Relaxed structures: Cmcm YSi(111) on P41212 TeO2(101)

4 cells of YSi(111) on 3 of TeO2(101), with [3-1-2] along [10-1]; the film is strained by +4.6% and −1.9% in the plane and −0.4% along its normal. The learned potential PET-MAD placed the film on the substrate, for up to three pairs of terminations. DFT then relaxed up to 6 Å on each side of the interface, with the rest of the substrate held and the rest of the film rigid, and the same atoms of each slab alone.

The interface (120 O, 40 Si, 60 Te and 40 Y atoms), relaxed in r2SCAN+rVV10:
260
Lattice="0 8.9761 0 -14.3277 0 0 0 0 48" pbc="T T F"
O -10.459 0.232 7.43
O -5.684 0.232 7.43
O -0.908 0.232 7.43
Te -9.595 7.467 7.532
Te -4.819 7.467 7.532
Te -0.043 7.467 7.532
O -13.607 5.413 7.673
O -8.831 5.413 7.673
O -4.055 5.413 7.673
O -10.3 2.971 7.931
O -5.524 2.971 7.931
O -0.748 2.971 7.931
Te -11.651 1.696 8.261
Te -6.876 1.696 8.261
Te -2.1 1.696 8.261
O -10.955 6.709 8.61
O -6.179 6.709 8.61
O -1.404 6.709 8.61
O -13.293 8.15 9.019
O -8.517 8.15 9.019
O -3.741 8.15 9.019
Te -14.157 4.393 9.155
Te -9.381 4.393 9.155
Te -4.606 4.393 9.155
O -12.764 3.124 9.411
O -7.988 3.124 9.411
O -3.212 3.124 9.411
O -11.216 1.051 9.998
O -6.44 1.051 9.998
O -1.664 1.051 9.998
O -12.707 5.573 10.302
O -7.931 5.573 10.302
O -3.155 5.573 10.302
Te -12.056 7.318 10.293
Te -7.28 7.318 10.293
Te -2.504 7.318 10.293
Te -9.642 1.395 11.442
Te -4.866 1.395 11.442
Te -0.091 1.395 11.442
O -13.669 7.744 11.603
O -8.893 7.744 11.603
O -4.117 7.744 11.603
O -10.198 3.183 11.654
O -5.422 3.183 11.654
O -0.646 3.183 11.654
O -10.7 5.796 12.161
O -5.924 5.796 12.161
O -1.148 5.796 12.161
Te -11.831 4.29 12.463
Te -7.055 4.29 12.463
Te -2.279 4.29 12.463
O -10.784 0.507 12.666
O -6.008 0.507 12.666
O -1.233 0.507 12.666
O -13.172 1.86 13.086
O -8.396 1.86 13.086
O -3.62 1.86 13.086
Te -14.218 7.053 13.289
Te -9.443 7.053 13.289
Te -4.667 7.053 13.289
O -13.095 5.567 13.576
O -8.319 5.567 13.576
O -3.543 5.567 13.576
O -12.596 8.14 14.1
O -7.82 8.14 14.1
O -3.044 8.14 14.1
O -11.283 3.693 14.165
O -6.507 3.693 14.165
O -1.731 3.693 14.165
Te -12.049 0.957 14.3
Te -7.273 0.957 14.3
Te -2.497 0.957 14.3
Te -9.661 3.952 15.496
Te -4.885 3.952 15.496
Te -0.109 3.952 15.496
O -13.671 1.215 15.631
O -8.895 1.215 15.631
O -4.119 1.215 15.631
O -10.208 5.744 15.697
O -5.432 5.744 15.697
O -0.656 5.744 15.697
O -10.707 8.317 16.22
O -5.931 8.317 16.22
O -1.155 8.317 16.22
Te -11.831 6.831 16.507
Te -7.055 6.831 16.507
Te -2.279 6.831 16.507
O -10.784 3.049 16.71
O -6.008 3.049 16.71
O -1.233 3.049 16.71
O -13.172 4.401 17.13
O -8.396 4.401 17.13
O -3.62 4.401 17.13
Te -14.218 0.618 17.333
Te -9.443 0.618 17.333
Te -4.667 0.618 17.333
O -13.095 8.109 17.62
O -8.319 8.109 17.62
O -3.543 8.109 17.62
O -12.596 1.705 18.143
O -7.82 1.705 18.143
O -3.044 1.705 18.143
O -11.283 6.234 18.209
O -6.507 6.234 18.209
O -1.731 6.234 18.209
Te -12.049 3.498 18.344
Te -7.273 3.498 18.344
Te -2.497 3.498 18.344
Te -9.661 6.493 19.54
Te -4.885 6.493 19.54
Te -0.109 6.493 19.54
O -13.671 3.756 19.675
O -8.895 3.756 19.675
O -4.119 3.756 19.675
O -10.208 8.285 19.74
O -5.432 8.285 19.74
O -0.656 8.285 19.74
O -10.707 1.882 20.264
O -5.931 1.882 20.264
O -1.155 1.882 20.264
Te -11.831 0.396 20.551
Te -7.055 0.396 20.551
Te -2.279 0.396 20.551
O -10.784 5.59 20.754
O -6.008 5.59 20.754
O -1.233 5.59 20.754
O -13.172 6.942 21.174
O -8.396 6.942 21.174
O -3.62 6.942 21.174
Te -14.218 3.187 21.387
Te -9.491 3.159 21.369
Te -4.616 3.2 21.409
O -13.066 1.733 21.68
O -8.34 1.661 21.723
O -3.565 1.667 21.697
O -12.708 4.348 22.229
O -7.874 4.267 22.152
O -3.05 4.264 22.178
O -11.284 8.735 22.233
O -6.444 8.794 22.279
O -1.713 8.819 22.263
Te -7.282 6.014 22.424
Te -11.976 6.096 22.371
Te -2.455 6.051 22.409
Te -4.932 8.919 23.542
Te -0.062 0.023 23.608
Te -9.586 0.221 23.67
O -10.409 1.895 23.676
O -13.297 6.603 23.879
O -5.439 1.704 24.037
O -3.784 6.278 23.997
O -0.746 1.766 24.114
O -10.801 4.406 24.079
O -8.675 6.212 24.08
O -1.013 4.726 24.195
O -6.098 4.738 24.316
Te -7.226 2.63 24.471
Te -12.005 3.001 24.652
O -1.065 7.879 24.674
O -5.871 7.918 24.75
O -8.158 0.977 24.873
Te -2.149 2.916 24.934
O -10.493 8.327 25.127
O -13.087 0.592 25.26
Te -14.281 5.818 25.303
Te -9.642 5.369 25.445
Te -4.921 5.686 25.411
O -8.808 3.63 25.545
O -12.958 4.495 25.676
O -3.189 1.473 25.814
O -3.911 4.111 25.9
O -11.282 2.603 26.336
O -6.553 2.692 26.267
Te -12.079 8.358 26.345
O -1.332 3.241 26.627
Te -2.777 8.433 26.766
Y -4.563 2.529 27.23
O -8.435 5.434 27.177
Te -6.531 8.737 27.43
Y -8.14 3.312 27.676
O -2.915 6.613 27.888
O -13.207 6.284 28.15
Y -11.718 2.159 28.376
Si -9.495 0.402 28.792
Y -1.113 3.131 28.773
Y -0.981 6.768 28.831
Si -12.959 4.783 28.908
Si -5.798 4.76 28.856
Y -8.151 6.659 28.86
Si -2.25 0.562 28.956
Y -4.45 7.432 29.265
Y -11.872 7.568 29.466
Si -14.178 0.455 29.618
Si -3.559 4.535 29.66
Si -10.66 4.769 29.667
Si -7.227 0.523 29.799
Si -3.545 3.147 31.547
Si -10.771 3.203 31.463
Si -14.303 7.691 31.476
Si -7.144 7.668 31.485
Y -9.53 0.55 31.638
Y -2.33 0.504 31.71
Y -5.935 5.012 31.663
Y -13.116 4.994 31.758
Y -13.168 1.48 32.197
Y -5.999 1.494 32.201
Y -9.598 5.942 32.249
Y -2.428 5.93 32.182
Si -8.407 3.27 32.385
Si -1.213 3.264 32.361
Si -11.932 7.796 32.41
Si -4.767 7.787 32.356
Si -8.476 1.611 34.206
Si -1.312 1.611 34.206
Si -12.058 6.099 34.206
Si -4.894 6.099 34.206
Y -10.84 3.437 34.388
Y -3.676 3.437 34.388
Y -7.258 7.925 34.388
Y -0.094 7.925 34.388
Y -7.347 4.403 34.966
Y -0.183 4.403 34.966
Y -10.929 8.891 34.966
Y -3.765 8.891 34.966
Si -13.292 1.739 35.147
Si -6.128 1.739 35.147
Si -9.71 6.227 35.147
Si -2.546 6.227 35.147
Si -13.43 0.06 36.944
Si -6.266 0.06 36.944
Si -9.848 4.548 36.944
Si -2.684 4.548 36.944
Y -8.603 1.897 37.129
Y -1.439 1.897 37.129
Y -12.185 6.385 37.129
Y -5.021 6.385 37.129
Y -12.281 2.861 37.686
Y -5.118 2.861 37.686
Y -8.7 7.349 37.686
Y -1.536 7.349 37.686
Si -11.064 0.182 37.868
Si -3.9 0.182 37.868
Si -7.482 4.67 37.868
Si -0.318 4.67 37.868
Y -13.573 0.33 39.837
Y -6.409 0.33 39.837
Si -7.564 3.03 39.772
Si -0.4 3.03 39.772
Y -9.991 4.818 39.837
Y -2.827 4.818 39.837
Si -11.146 7.518 39.772
Si -3.982 7.518 39.772
Y -10.063 1.216 40.367
Y -2.899 1.216 40.367
Y -13.645 5.704 40.367
Y -6.481 5.704 40.367
Si -12.363 3.02 40.613
Si -5.199 3.02 40.613
Si -8.781 7.508 40.613
Si -1.617 7.508 40.613

The strained slab of Cmcm YSi(111) alone (40 Si and 40 Y atoms), relaxed in r2SCAN+rVV10:
80
Lattice="0 8.9761 0 -14.3277 0 0 0 0 25.6" pbc="T T F"
Si -9.363 0.408 6.859
Si -2.199 0.408 6.859
Si -12.945 4.896 6.859
Si -5.781 4.896 6.859
Y -11.709 2.213 7.096
Y -4.546 2.213 7.096
Y -8.127 6.701 7.096
Y -0.964 6.701 7.096
Y -8.192 3.098 7.628
Y -1.029 3.098 7.628
Y -11.774 7.586 7.628
Y -4.611 7.586 7.628
Si -14.188 0.391 7.692
Si -7.024 0.391 7.692
Si -10.606 4.879 7.692
Si -3.442 4.879 7.692
Si -10.712 3.227 9.609
Si -3.548 3.227 9.609
Si -14.294 7.715 9.609
Si -7.13 7.715 9.609
Y -9.49 0.568 9.772
Y -2.326 0.568 9.772
Y -13.072 5.056 9.772
Y -5.909 5.056 9.772
Y -13.166 1.517 10.334
Y -6.003 1.517 10.334
Y -9.585 6.005 10.334
Y -2.421 6.005 10.334
Si -8.333 3.365 10.518
Si -1.169 3.365 10.518
Si -11.915 7.853 10.518
Si -4.751 7.853 10.518
Si -8.456 1.68 12.33
Si -1.292 1.68 12.33
Si -12.038 6.168 12.33
Si -4.874 6.168 12.33
Y -10.82 3.506 12.512
Y -3.656 3.506 12.512
Y -7.238 7.994 12.512
Y -0.074 7.994 12.512
Y -7.327 4.472 13.09
Y -0.163 4.472 13.09
Y -10.909 8.96 13.09
Y -3.745 8.96 13.09
Si -13.272 1.808 13.271
Si -6.108 1.808 13.271
Si -9.69 6.296 13.271
Si -2.526 6.296 13.271
Si -13.41 0.129 15.068
Si -6.246 0.129 15.068
Si -9.828 4.617 15.068
Si -2.664 4.617 15.068
Y -8.583 1.966 15.252
Y -1.419 1.966 15.252
Y -12.165 6.455 15.252
Y -5.001 6.455 15.252
Y -12.261 2.93 15.809
Y -5.098 2.93 15.809
Y -8.68 7.418 15.809
Y -1.516 7.418 15.809
Si -11.044 0.251 15.992
Si -3.88 0.251 15.992
Si -7.462 4.739 15.992
Si -0.298 4.739 15.992
Si -7.544 3.099 17.896
Si -0.38 3.099 17.896
Si -11.126 7.587 17.896
Si -3.962 7.587 17.896
Y -13.553 0.399 17.961
Y -6.389 0.399 17.961
Y -9.971 4.887 17.961
Y -2.807 4.887 17.961
Y -10.043 1.285 18.491
Y -2.88 1.285 18.491
Y -13.625 5.773 18.491
Y -6.461 5.773 18.491
Si -12.343 3.089 18.737
Si -5.179 3.089 18.737
Si -8.761 7.577 18.737
Si -1.597 7.577 18.737
